Relaxed surfaces of BaLaY3Si3O13 (P63)

Miller indices refer to the conventional cell with roughly a = 9.4 Å, c = 7.2 Å. A slab's termination, or an adsorbate's site, needn't be the most stable one. Unless it was free, the lattice is the bulk crystal's, which may come from another functional.

A (0001) slab (4 Ba, 4 La, 52 O, 12 Si and 12 Y atoms), relaxed in r2SCAN with the first 34 atoms held:
84
Lattice="9.4526 0 0 -4.7263 8.1862 0 0 0 30.0841" pbc="T T F"
O 4.418 0.781 13.121
O 6.568 3.435 13.121
O 3.193 3.97 13.121
Y -1.072 1.923 13.244
Y 3.596 6.296 13.244
Y -2.525 8.153 13.244
O 0 0 13.263
Si 5.924 0.169 13.256
Si 1.911 2.972 13.256
Si 6.344 5.046 13.256
O 0.506 3.769 13.374
O -1.715 5.864 13.374
O 1.209 6.74 13.374
O 6.734 0.785 14.536
O 2.039 1.962 14.536
O 5.406 5.439 14.536
Ba 4.726 2.729 15.023
La 0 5.457 15.061
O -0.741 2.683 15.534
O 2.774 6.203 15.534
O -2.032 7.487 15.534
O 1.533 4.216 16.702
O -1.842 4.751 16.702
O 0.309 7.406 16.702
O 0 0 16.843
Y 7.251 0.033 16.825
Y 1.13 1.89 16.825
Si -1.618 3.141 16.837
Si 2.816 5.215 16.837
Y 5.798 6.263 16.825
Si -1.197 8.017 16.837
O 3.517 1.446 16.955
O 6.441 2.323 16.955
O 4.22 4.417 16.955
La 0 5.457 8.16
O -0.503 3.041 8.396
O 2.344 6.23 8.396
O -1.841 7.101 8.396
O 3.359 1.431 9.545
O 6.533 2.194 9.545
O 4.286 4.561 9.545
O 0 0 9.584
Si -1.603 3.129 9.615
Si 2.818 5.234 9.615
Si -1.215 8.01 9.615
O 1.581 4.17 9.667
O -1.906 4.732 9.667
O 0.324 7.471 9.667
Y 1.098 1.908 9.863
Y -3.622 6.281 9.863
Y 2.525 8.183 9.863
O -0.747 2.668 10.95
O 2.789 6.205 10.95
O -2.042 7.499 10.95
La 4.726 2.729 11.232
Ba 0 5.457 11.529
O 6.748 0.698 11.934
O 1.956 1.993 11.934
O 5.474 5.495 11.934
O -0.664 2.735 18.086
O 2.69 6.244 18.086
O -2.026 7.394 18.086
La 4.726 2.729 18.694
O 6.754 0.693 19.043
O 1.949 1.991 19.043
Ba 0 5.457 19.041
O 5.476 5.503 19.043
Y 2.204 0 20.222
O 4.459 0.721 20.239
Y -1.102 1.908 20.222
O 6.599 3.501 20.239
O 3.121 3.964 20.239
Y 3.625 6.278 20.222
O 0 0 20.365
Si 6.001 0.214 20.451
Si 1.911 2.883 20.451
Si 6.267 5.09 20.451
O 0.432 3.466 20.682
O -1.941 6.079 20.682
O 1.508 6.828 20.682
O 6.694 1.121 21.611
O 2.351 1.829 21.611
O 5.135 5.236 21.611
Ba 4.726 2.729 22.299

A (10-10) slab (4 Ba, 4 La, 52 O, 12 Si and 12 Y atoms), relaxed in r2SCAN:
84
Lattice="7.1615 0 0 0 9.4526 0 0 0 33.4876" pbc="T T F"
O 5.107 7.358 8.203
O 1.717 4.205 8.939
O 1.657 1.333 8.981
Ba 3.737 9.258 9.368
Si 5.419 6.585 9.551
Si 1.755 2.814 9.685
O 6.669 5.6 9.994
O 4.178 5.617 10.112
La 0.078 0.208 10.414
O 5.561 7.915 10.583
O 3.043 2.931 10.744
Y 1.867 5.575 10.686
O 0.454 2.719 10.765
Y 5.364 3.831 10.833
O 5.285 1.301 11.13
O 3.166 7.423 11.768
O 0.621 7.585 11.812
O 1.916 0.361 11.903
Si 1.967 8.264 12.433
Y 5.362 6.958 12.583
Y 1.835 2.573 12.701
O 5.404 4.729 12.728
O 1.772 4.772 12.691
Si 5.266 1.239 12.768
O 6.63 1.955 13.336
O 4.046 2.093 13.41
O 5.184 9.177 13.375
O 1.98 8.211 14.055
Y 5.382 3.64 14.621
Y 1.808 5.876 14.575
O 4.087 6.692 14.638
O 6.682 6.788 14.605
O 1.913 1.714 15.005
Ba 7.158 9.442 15.297
O 0.5 3.973 15.353
O 3.093 4.049 15.412
La 3.614 9.45 15.378
Si 5.396 6.647 15.611
Si 1.815 3.114 15.81
O 5.276 1.816 16.064
O 5.504 5.253 16.43
O 5.269 7.94 16.6
O 1.688 6.239 16.888
O 1.923 8.926 17.058
O 1.696 2.91 17.424
Si 5.396 1.612 17.677
Si 1.816 7.532 17.877
O 6.673 0.677 18.076
O 4.081 0.754 18.135
La 0.033 4.729 18.11
Ba 3.578 4.736 18.191
O 5.494 3.013 18.482
Y 1.801 1.086 18.866
O 3.102 7.391 18.882
O 0.506 7.486 18.85
Y 5.389 8.303 18.912
O 5.561 5.968 19.433
O 0.465 2.633 20.078
O 1.603 5.002 20.113
O 3.05 2.772 20.151
Si 1.686 3.487 20.72
Y 5.416 2.153 20.787
O 5.353 9.407 20.796
O 1.824 9.45 20.76
Y 1.781 7.221 20.904
Si 5.548 5.915 21.054
O 5.497 4.365 21.585
O 4.202 6.594 21.675
O 6.747 6.756 21.72
O 1.704 3.426 22.357
Y 1.783 0.895 22.654
O 6.623 1.795 22.744
O 4.035 2.007 22.723
Y 5.447 8.604 22.802
O 1.98 6.264 22.904
La 3.658 4.518 23.074
O 0.598 8.562 23.376
O 3.088 8.578 23.494
Si 5.335 1.912 23.802
Si 1.838 7.594 23.937
Ba 0.156 4.921 24.12
O 5.298 0.521 24.549
O 5.238 3.393 24.507
O 1.526 6.821 25.285

A (0001) slab (4 Ba, 4 La, 52 O, 12 Si and 12 Y atoms), relaxed in r2SCAN with the first 34 atoms held:
84
Lattice="9.4526 0 0 -4.7263 8.1862 0 0 0 29.6363" pbc="T T F"
O 4.418 0.781 13.16
O 6.568 3.435 13.16
O 3.193 3.97 13.16
O 0 0 13.301
Si 5.924 0.169 13.295
Y -1.072 1.923 13.283
Si 1.911 2.972 13.295
Si 6.344 5.046 13.295
Y 3.596 6.296 13.283
Y -2.525 8.153 13.283
O 0.506 3.769 13.413
O -1.715 5.864 13.413
O 1.209 6.74 13.413
O 6.734 0.785 14.575
O 2.039 1.962 14.575
O 5.406 5.439 14.575
Ba 4.726 2.729 15.061
La 0 5.457 15.1
O -0.741 2.683 15.573
O 2.774 6.203 15.573
O -2.032 7.487 15.573
O 1.533 4.216 16.741
O -1.842 4.751 16.741
O 0.309 7.406 16.741
O 0 0 16.882
Y 7.251 0.033 16.864
Y 1.13 1.89 16.864
Si -1.618 3.141 16.875
Si 2.816 5.215 16.875
Y 5.798 6.263 16.864
Si -1.197 8.017 16.875
O 3.517 1.446 16.994
O 6.441 2.323 16.994
O 4.22 4.417 16.994
Ba 4.726 2.729 7.587
La 0 5.457 8.092
O -0.496 3.026 8.427
O 2.353 6.243 8.427
O -1.857 7.103 8.427
O 3.39 1.462 9.418
O 6.491 2.205 9.418
O 4.298 4.52 9.418
O 0 0 9.613
Si -1.619 3.132 9.606
Si 2.823 5.218 9.606
Si -1.205 8.022 9.606
O 1.625 4.127 9.666
O -1.965 4.716 9.666
O 0.34 7.53 9.666
Y 1.072 1.905 9.901
Y -3.613 6.306 9.901
Y 2.541 8.162 9.901
O -0.821 2.621 10.951
O 2.867 6.165 10.951
O -2.046 7.587 10.951
La 4.726 2.729 11.55
Ba 0 5.457 11.551
O 6.694 0.727 11.938
O 2.009 2.025 11.938
O 5.476 5.434 11.938
O -0.639 2.729 18.091
O 2.683 6.268 18.091
O -2.043 7.375 18.091
La 4.726 2.729 18.897
O 6.788 0.657 19.022
O 1.901 1.98 19.022
O 5.49 5.55 19.022
Ba 0 5.457 19.109
O 4.446 0.59 20.064
O 6.719 3.555 20.064
O 3.014 4.041 20.064
O 0 0 20.349
Y 2.216 -0.001 20.268
Y -1.107 1.919 20.268
Y 3.618 6.268 20.268
Si 5.985 0.196 20.421
Si 1.904 2.905 20.421
Si 6.29 5.085 20.421
O 0.429 3.476 20.699
O -1.93 6.076 20.699
O 1.501 6.82 20.699
O 6.725 1.101 21.529
O 2.317 1.811 21.529
O 5.136 5.274 21.529

A (10-12) slab (8 Ba, 8 La, 104 O, 24 Si and 24 Y atoms), relaxed in r2SCAN with the first 77 atoms held:
168
Lattice="9.4526 0 0 0 17.8701 0 0 0 30.1838" pbc="T T F"
O 2.687 11.246 12.127
Si 7.835 7.908 12.19
Si 6.637 16.688 12.258
O 0.68 1.592 12.442
O 2.694 3.868 12.536
O 6.441 7.206 12.626
Y 1.13 6.757 12.681
Y 3.654 15.723 12.667
La 4.726 1.819 12.916
Ba 0 10.739 12.88
O 3.517 6.403 12.978
O 9.144 14.627 13.013
O 7.5 2.691 13.051
O 5.468 10.986 13.331
Y 7.251 5.056 13.425
Si 1.197 14.12 13.381
Si 3.529 4.876 13.517
O 0 5.033 13.455
O 8.773 8.06 13.521
Y 6.928 13.93 13.452
O 4.726 13.968 13.455
O 5.035 4.261 13.638
O 6.765 16.276 13.835
La 4.726 8.254 14.01
Ba 0 17.174 13.974
O 1.209 12.688 14.137
Y 1.072 3.264 14.209
Y 3.596 12.229 14.196
O 2.007 15.197 14.307
O 7.737 11.885 14.488
O 3.985 17.336 14.461
Si 7.542 2.308 14.64
O 2.885 1.829 14.702
O 1.953 7.761 14.742
Si 6.344 11.088 14.707
O 6.259 1.339 14.917
O 2.719 4.825 14.936
O 3.193 10.049 15.015
O 8.947 1.625 15.068
O 6.568 9.559 15.229
O 6.759 6.584 15.256
O 0.506 9.966 15.327
O 7.414 3.745 15.408
Si 3.108 0.408 15.471
Si 1.911 9.188 15.539
O 5.406 11.962 15.723
O 7.42 14.238 15.817
Y 8.381 8.223 15.948
O 1.715 17.576 15.907
Y 5.856 17.127 15.961
Ba 4.726 3.238 16.161
La 0 12.189 16.197
O 4.418 7.127 16.293
O 2.774 13.061 16.331
O 8.243 16.773 16.258
O 0.741 3.486 16.611
Y 2.202 6.43 16.732
O 0 6.468 16.736
Si 5.924 6.62 16.662
Y 2.525 15.426 16.705
O 4.726 15.403 16.736
O 4.046 0.56 16.801
Si 8.255 15.246 16.797
O 0.309 14.631 16.919
O 2.039 8.776 17.116
La 0 0.754 17.29
Ba 4.726 9.673 17.255
O 5.936 5.188 17.418
Y 8.323 4.729 17.476
Y 5.798 13.634 17.49
O 6.734 7.697 17.588
O 8.711 9.836 17.742
O 3.011 4.385 17.769
Si 2.816 12.678 17.92
O 6.679 0.261 18.022
Si 1.618 3.588 17.988
O 7.611 12.199 17.983
O 4.655 15.274 8.157
O 3.04 7.14 8.509
O 1.251 4.935 8.552
O 6.945 3.978 8.815
O 0.318 7.337 8.817
Si 1.712 6.448 8.985
O 2.054 14.288 8.954
Si 3.277 15.377 9.004
O 2.497 16.788 9.007
Ba 4.58 0.358 9.338
O 7.634 11.211 9.394
O 8.176 13.969 9.529
Y 8.591 5.2 9.644
La 0.158 9.48 9.556
O 2.418 10.345 9.737
Y 5.854 14.198 9.73
O 4.39 4.064 9.893
O 0.48 0.453 10.146
Si 5.971 3.743 10.087
O 4.785 12.38 10.098
Si 8.318 12.482 10.178
Y 2.188 3.8 10.315
Y 2.581 12.625 10.328
La 0.528 15.835 10.276
Ba 4.632 6.727 10.374
O 0.027 3.522 10.532
O 0.382 12 10.459
O 3.949 15.167 10.517
O 1.934 6.061 10.645
O 6.056 2.174 10.651
O 2.908 1.531 10.941
Y 5.953 10.841 11.048
Y 8.313 1.833 11.11
O 6.672 4.765 11.178
Si 1.55 0.717 11.35
O 8.667 6.86 11.267
Si 2.786 9.848 11.253
O 7.661 9.3 11.365
O 4.266 9.197 11.468
O 6.534 15.24 11.534
O 1.53 8.871 11.632
O 7.412 12.487 11.592
O 7.906 17.501 11.696
O 1.885 17.089 11.937
O 2.008 14.125 11.961
O 5.233 17.507 11.961
O 1.546 11.714 18.193
O 7.452 15.174 18.225
O 4.214 11.955 18.344
O 7.922 2.561 18.353
O 1.805 2.063 18.522
O 2.133 16.856 18.543
O 2.687 14.085 18.701
Si 7.95 10.827 18.806
Si 6.69 1.649 18.933
O 5.229 2.404 18.885
O 2.579 6.932 18.938
O 0.697 4.453 19.019
Y 3.613 0.682 19.064
Y 1.147 9.583 19.063
O 6.565 10.122 19.391
O 7.535 5.551 19.543
O 9.199 17.419 19.514
La 5.009 4.843 19.624
Y 7.252 7.844 19.841
O 5.402 13.776 19.789
O 5.01 7.277 19.94
O 9.436 7.982 19.864
Ba 9.252 13.704 19.923
Y 6.981 16.774 19.869
O 4.792 16.927 19.903
O 3.288 9.326 20.017
O 9.027 11.036 19.982
Si 1.257 17.016 19.963
Si 3.443 7.669 20.147
O 7.056 1.11 20.415
Y 3.592 15.26 20.404
Y 0.891 6.196 20.512
La 4.946 11.34 20.55
O 2.022 0.381 20.685
O 1.397 15.625 20.773
Ba 9.377 2.223 20.856
O 7.293 15.013 21.218
Si 7.571 5.296 21.252
O 6.258 4.372 21.417
O 2.729 6.969 21.418
Si 6.043 14.001 21.35
O 9.026 4.665 21.604
O 7.498 6.832 21.725
O 6.416 12.46 21.727
O 4.703 14.518 22.088

A (10-11) slab (4 Ba, 4 La, 52 O, 12 Si and 12 Y atoms), relaxed in r2SCAN with the first 38 atoms held:
84
Lattice="9.4526 0 0 4.7263 10.8766 0 0 0 27.6436" pbc="T T F"
Si 7.542 1.313 11.765
O 4.418 6.406 11.889
O 2.885 0.875 11.97
Ba 4.726 9.124 12.037
O 7.414 2.915 12.064
O 11.492 8.227 12.175
O 6.259 0.473 12.322
O 8.947 0.791 12.38
Si 5.924 6.034 12.393
O 9.453 5.912 12.509
Y 11.654 5.875 12.517
O 8.711 9.427 12.452
Ba 4.726 2.659 12.935
O 6.734 7.341 12.951
Si 7.835 10.629 13.131
O 10.194 3.031 13.29
O 5.936 4.897 13.545
Y 8.323 4.477 13.74
O 6.441 10.091 13.759
Y 10.582 9.68 13.946
O 3.011 4.237 14.122
O 12.97 9.432 14.336
O 4.046 0.299 14.354
Si 1.618 3.544 14.572
O 12.147 6.881 14.679
La 9.453 0.631 14.761
O 7.92 2.645 15.178
Y 7.251 8.282 15.168
O 9.453 8.269 15.204
O 10.133 4.683 15.276
Si 12.981 8.138 15.31
O 1.842 2.243 15.531
O 5.232 2.661 15.501
O 7.5 5.915 15.525
O 6.679 0.381 15.608
O 5.035 7.589 15.611
La 4.726 5.042 15.659
Si 6.637 1.983 15.937
O 5.237 9.402 8.048
O 7.888 10.12 8.682
Y 8.75 0.24 8.939
O 4.12 4.738 8.852
Si 6.453 9.601 9.118
La 4.4 6.898 9.346
O 2.884 2.183 9.385
O 9.125 2.534 9.547
Si 3.687 3.519 9.839
O 12.527 9.195 9.84
Y 7.216 3.548 10.034
O 6.52 8.227 10.036
La 4.518 0.285 10.147
O 7.137 1.126 10.139
O 11.704 6.746 10.14
O 9.853 8.713 10.109
O 5.747 10.802 10.098
O 5.146 2.868 10.286
Si 11.339 8.291 10.544
Y 1.278 2.167 11.041
O 6.815 5.557 11.051
O 2.795 3.978 11.165
Y 8.366 7.491 11.385
Y 10.546 6.671 16.359
O 6.51 10.148 16.481
O 12.089 8.554 16.656
Y 3.392 1.069 16.77
O 9.048 0.561 17.003
Si 7.548 5.995 17.161
O 7.131 7.53 17.447
O 7.071 2.149 17.522
O 3.034 5.778 17.463
O 3.624 3.279 17.604
Ba 9.603 3.145 17.738
O 6.368 4.942 17.671
O 9.047 5.729 17.675
Y 11.842 10.593 17.674
Si 5.592 10.682 17.769
O 5.102 0.714 18.15
O 1.821 0.964 18.351
Si 3.042 4.546 18.599
Y 5.441 2.987 18.691
Ba 4.979 7.26 18.741
O 4.69 9.747 18.736
O 11.115 4.279 19.273
O 4.339 4.699 19.587
